Relaxed structures from a DFT study of the reaction SnH3* → SnH* + H2(g) (elimination from an adsorbed fragment; the group's H leaves with one of its own H atoms) at the two atoms of one dimer (Ge-SnH3 and Ge-H) on otherwise H-covered Si(001)-2×1

They can include metastable forms and reference structures, such as a clean host or a free molecule. Learned potentials proposed many of the starting structures, and made any amorphous part.

A slab (Ge2H50Si110Sn), relaxed in r2SCAN+rVV10 with the first 64 atoms held:
163
Lattice="15.3748 0 0 0 15.3748 0 0 0 25" pbc="T T F"
H 1.922 0.789 6
H 5.766 0.789 6
H 9.609 0.789 6
H 13.453 0.789 6
H 1.922 3.055 6
H 5.766 3.055 6
H 9.609 3.055 6
H 13.453 3.055 6
H 1.922 4.633 6
H 5.766 4.633 6
H 9.609 4.633 6
H 13.453 4.633 6
H 1.922 6.899 6
H 5.766 6.899 6
H 9.609 6.899 6
H 13.453 6.899 6
H 1.922 8.476 6
H 5.766 8.476 6
H 9.609 8.476 6
H 13.453 8.476 6
H 1.922 10.742 6
H 5.766 10.742 6
H 9.609 10.742 6
H 13.453 10.742 6
H 1.922 12.32 6
H 5.766 12.32 6
H 9.609 12.32 6
H 13.453 12.32 6
H 1.922 14.586 6
H 5.766 14.586 6
H 9.609 14.586 6
H 13.453 14.586 6
Si 1.922 1.922 6.968
Si 5.766 1.922 6.968
Si 9.609 1.922 6.968
Si 13.453 1.922 6.968
Si 1.922 5.766 6.968
Si 5.766 5.766 6.968
Si 9.609 5.766 6.968
Si 13.453 5.766 6.968
Si 1.922 9.609 6.968
Si 5.766 9.609 6.968
Si 9.609 9.609 6.968
Si 13.453 9.609 6.968
Si 1.922 13.453 6.968
Si 5.766 13.453 6.968
Si 9.609 13.453 6.968
Si 13.453 13.453 6.968
Si 0 1.922 8.327
Si 3.844 1.922 8.327
Si 7.687 1.922 8.327
Si 11.531 1.922 8.327
Si 0 5.766 8.327
Si 3.844 5.766 8.327
Si 7.687 5.766 8.327
Si 11.531 5.766 8.327
Si 0 9.609 8.327
Si 3.844 9.609 8.327
Si 7.687 9.609 8.327
Si 11.531 9.609 8.327
Si 0 13.453 8.327
Si 3.844 13.453 8.327
Si 7.687 13.453 8.327
Si 11.531 13.453 8.327
Si 3.876 0 9.683
Si 7.654 0 9.683
Si 11.565 0 9.683
Si 15.342 0 9.684
Si 3.876 3.843 9.683
Si 7.655 3.843 9.684
Si 11.564 3.843 9.683
Si 15.343 3.843 9.682
Si 3.878 7.687 9.685
Si 7.656 7.688 9.687
Si 11.562 7.687 9.686
Si 15.341 7.687 9.686
Si 3.876 11.531 9.683
Si 7.655 11.531 9.684
Si 11.564 11.531 9.683
Si 15.344 11.532 9.682
Si 1.922 0 10.958
Si 9.609 0 10.954
Si 1.922 3.843 10.958
Si 9.61 3.844 10.959
Si 1.922 7.687 10.959
Si 9.609 7.688 10.967
Si 1.922 11.531 10.958
Si 9.61 11.53 10.959
Si 5.764 -0.001 11.124
Si 13.454 0.001 11.125
Si 5.764 3.842 11.124
Si 13.455 3.84 11.122
Si 5.767 7.688 11.129
Si 13.45 7.687 11.128
Si 5.765 11.532 11.125
Si 13.455 11.534 11.121
Si 1.922 1.922 12.274
Si 9.61 1.92 12.272
Si 1.922 5.765 12.274
Si 9.609 5.763 12.28
Si 1.922 9.609 12.274
Si 9.609 9.612 12.283
Si 1.922 13.453 12.274
Si 9.608 13.454 12.27
Si 5.764 1.92 12.525
Si 13.453 1.921 12.527
Si 5.762 5.762 12.527
Si 13.454 5.759 12.524
Si 5.763 9.612 12.53
Si 13.455 9.616 12.523
Si 5.764 13.453 12.527
Si 13.454 13.454 12.525
Si 0.109 1.921 13.768
Si 3.734 1.922 13.767
Si 7.796 1.915 13.762
Si 11.421 1.917 13.767
Si 7.792 5.744 13.764
Si 11.427 5.736 13.764
Si 0.108 5.763 13.765
Si 3.733 5.765 13.77
Si 0.108 9.611 13.765
Si 3.733 9.609 13.771
Si 7.793 9.631 13.769
Si 11.429 9.639 13.766
Si 0.109 13.453 13.767
Si 3.734 13.453 13.768
Si 7.797 13.458 13.764
Si 11.421 13.46 13.761
Si 0.718 0 14.987
Si 3.126 0 14.987
Si 8.405 0 14.985
Si 10.813 -0.001 14.986
Si 0.718 3.843 14.988
Si 3.126 3.843 14.988
Si 8.4 3.828 14.987
Si 10.809 3.83 14.992
Si 0.71 7.687 14.982
Si 3.117 7.687 14.988
Ge 8.356 7.686 15.05
Ge 10.854 7.687 15.021
Si 0.717 11.531 14.987
Si 3.125 11.532 14.989
Si 8.405 11.546 14.991
Si 10.815 11.55 14.991
H 0.182 -0.001 16.381
H 3.662 0.001 16.381
H 7.867 -0.001 16.378
H 0.181 3.843 16.381
H 3.662 3.841 16.381
H 7.859 3.824 16.378
H 11.341 3.838 16.388
H 0.174 7.687 16.376
H 3.637 7.685 16.386
H 0.18 11.531 16.38
H 3.659 11.533 16.383
H 7.861 11.548 16.382
H 11.365 11.561 16.378
H 11.35 15.372 16.379
H 11.405 7.685 16.456
Sn 7.549 7.668 17.523
H 5.847 7.811 17.636
H 8.033 6.208 18.272
H 8.273 8.975 18.357

A slab (Ge2H48Si110Sn), relaxed in r2SCAN+rVV10 with the first 64 atoms held:
161
Lattice="15.3748 0 0 0 15.3748 0 0 0 25" pbc="T T F"
H 1.922 0.789 6
H 5.766 0.789 6
H 9.609 0.789 6
H 13.453 0.789 6
H 1.922 3.055 6
H 5.766 3.055 6
H 9.609 3.055 6
H 13.453 3.055 6
H 1.922 4.633 6
H 5.766 4.633 6
H 9.609 4.633 6
H 13.453 4.633 6
H 1.922 6.899 6
H 5.766 6.899 6
H 9.609 6.899 6
H 13.453 6.899 6
H 1.922 8.476 6
H 5.766 8.476 6
H 9.609 8.476 6
H 13.453 8.476 6
H 1.922 10.742 6
H 5.766 10.742 6
H 9.609 10.742 6
H 13.453 10.742 6
H 1.922 12.32 6
H 5.766 12.32 6
H 9.609 12.32 6
H 13.453 12.32 6
H 1.922 14.586 6
H 5.766 14.586 6
H 9.609 14.586 6
H 13.453 14.586 6
Si 1.922 1.922 6.968
Si 5.766 1.922 6.968
Si 9.609 1.922 6.968
Si 13.453 1.922 6.968
Si 1.922 5.766 6.968
Si 5.766 5.766 6.968
Si 9.609 5.766 6.968
Si 13.453 5.766 6.968
Si 1.922 9.609 6.968
Si 5.766 9.609 6.968
Si 9.609 9.609 6.968
Si 13.453 9.609 6.968
Si 1.922 13.453 6.968
Si 5.766 13.453 6.968
Si 9.609 13.453 6.968
Si 13.453 13.453 6.968
Si 0 1.922 8.327
Si 3.844 1.922 8.327
Si 7.687 1.922 8.327
Si 11.531 1.922 8.327
Si 0 5.766 8.327
Si 3.844 5.766 8.327
Si 7.687 5.766 8.327
Si 11.531 5.766 8.327
Si 0 9.609 8.327
Si 3.844 9.609 8.327
Si 7.687 9.609 8.327
Si 11.531 9.609 8.327
Si 0 13.453 8.327
Si 3.844 13.453 8.327
Si 7.687 13.453 8.327
Si 11.531 13.453 8.327
Si 3.873 0 9.683
Si 7.652 0.001 9.684
Si 11.56 0.001 9.687
Si 15.34 0 9.684
Si 3.876 3.843 9.682
Si 7.656 3.843 9.683
Si 11.572 3.839 9.678
Si 15.347 3.843 9.683
Si 3.876 7.689 9.683
Si 7.656 7.688 9.685
Si 11.568 7.691 9.681
Si 15.343 7.688 9.686
Si 3.876 11.531 9.685
Si 7.654 11.53 9.687
Si 11.557 11.53 9.689
Si 15.34 11.532 9.683
Si 9.618 3.835 10.945
Si 1.919 0.001 10.959
Si 9.604 0 10.963
Si 1.926 3.848 10.962
Si 1.924 7.686 10.961
Si 9.616 7.697 10.953
Si 1.92 11.531 10.958
Si 9.602 11.521 10.972
Si 5.762 -0.001 11.125
Si 13.45 0 11.127
Si 5.764 3.846 11.122
Si 13.458 3.841 11.121
Si 5.763 7.69 11.123
Si 13.453 7.689 11.127
Si 5.765 11.529 11.129
Si 13.45 11.533 11.124
Si 9.646 5.763 12.238
Si 1.919 1.924 12.274
Si 9.604 1.925 12.281
Si 1.938 5.767 12.283
Si 1.917 9.61 12.274
Si 9.596 9.599 12.302
Si 1.918 13.453 12.274
Si 9.604 13.452 12.276
Si 5.754 1.923 12.523
Si 13.452 1.923 12.529
Si 5.766 5.768 12.518
Si 13.464 5.761 12.521
Si 5.76 9.607 12.534
Si 13.447 9.614 12.528
Si 5.761 13.453 12.528
Si 13.449 13.453 12.528
Si 7.826 5.799 13.686
Si 0.108 1.924 13.77
Si 3.729 1.924 13.77
Si 7.778 1.91 13.771
Si 11.42 1.917 13.772
Si 0.116 5.766 13.764
Si 3.75 5.771 13.787
Si 11.436 5.754 13.753
Si 0.103 9.611 13.765
Si 3.727 9.609 13.769
Si 7.777 9.601 13.796
Si 11.421 9.628 13.776
Si 0.106 13.454 13.768
Si 3.73 13.454 13.768
Si 7.791 13.453 13.767
Si 11.417 13.456 13.769
Si 8.413 3.872 14.911
Si 0.715 0.001 14.987
Si 3.123 0.001 14.988
Si 10.81 -0.001 14.991
Si 0.721 3.846 14.988
Si 3.13 3.846 14.994
Si 10.818 3.846 14.979
Si 0.71 7.69 14.984
Si 3.118 7.693 14.996
Ge 10.83 7.683 15.035
Si 0.713 11.531 14.987
Si 3.122 11.532 14.987
Si 8.394 11.535 14.994
Si 10.805 11.543 14.994
Si 8.402 15.371 14.994
Ge 8.332 7.668 15.131
H 5.808 6.102 16.211
H 7.868 3.971 16.331
H 0.18 0.001 16.382
H 3.659 0.001 16.382
H 11.344 0 16.385
H 0.183 3.847 16.381
H 3.659 3.831 16.391
H 11.316 3.855 16.387
H 0.171 7.687 16.376
H 3.631 7.712 16.397
H 11.441 7.664 16.447
H 0.178 11.531 16.381
H 3.657 11.533 16.381
H 11.34 11.547 16.388
H 7.863 11.554 16.391
H 7.864 15.372 16.387
Sn 7.311 6.235 17.165
